Relaxed crystal structures

CuMn5Te8 (F-43m), relaxed in r2SCAN+rVV10:
{"group": "F-43m", "cell": {"a": 11.431}, "sites": [["Cu", "4a", 0, 0, 0], ["Mn", "4c", 0.25, 0.25, 0.25], ["Mn", "16e", 0.628, 0.628, 0.628], ["Te", "16e", 0.3836, 0.3836, 0.3836], ["Te", "16e", 0.8705, 0.8705, 0.8705]]}

Co3PdTe8 (C2/m), relaxed in r2SCAN+rVV10:
{"group": "C2/m", "cell": {"a": 10.91, "b": 7.665, "c": 8.561, "beta": 129.09}, "sites": [["Co", "2a", 0, 0, 0], ["Co", "4f", 0.25, 0.25, 0.5], ["Pd", "2b", 0, 0.5, 0], ["Te", "4i", 0.0485, 0, 0.3355], ["Te", "4i", 0.4459, 0, 0.6484], ["Te", "8j", 0.208, 0.2386, 0.1726]]}

Co3PdTe8 (P2/m), relaxed in r2SCAN+rVV10:
{"group": "P2/m", "cell": {"a": 5.385, "b": 7.964, "c": 6.448, "beta": 90.08}, "sites": [["Pd", "1a", 0, 0, 0], ["Co", "1b", 0, 0.5, 0], ["Co", "2l", 0.5, 0.2513, 0.5], ["Te", "2m", 0.2242, 0, 0.3762], ["Te", "2n", 0.2182, 0.5, 0.3655], ["Te", "4o", 0.7118, 0.2613, 0.1377]]}

NaAgMnTe2 (P3m1), relaxed in r2SCAN+rVV10:
{"group": "P3m1", "cell": {"a": 4.519, "c": 7.608}, "sites": [["Na", "1a", 0, 0, 0], ["Ag", "1b", "1/3", "2/3", 0.3625], ["Mn", "1c", "2/3", "1/3", 0.5892], ["Te", "1b", "1/3", "2/3", 0.7352], ["Te", "1c", "2/3", "1/3", 0.2303]]}
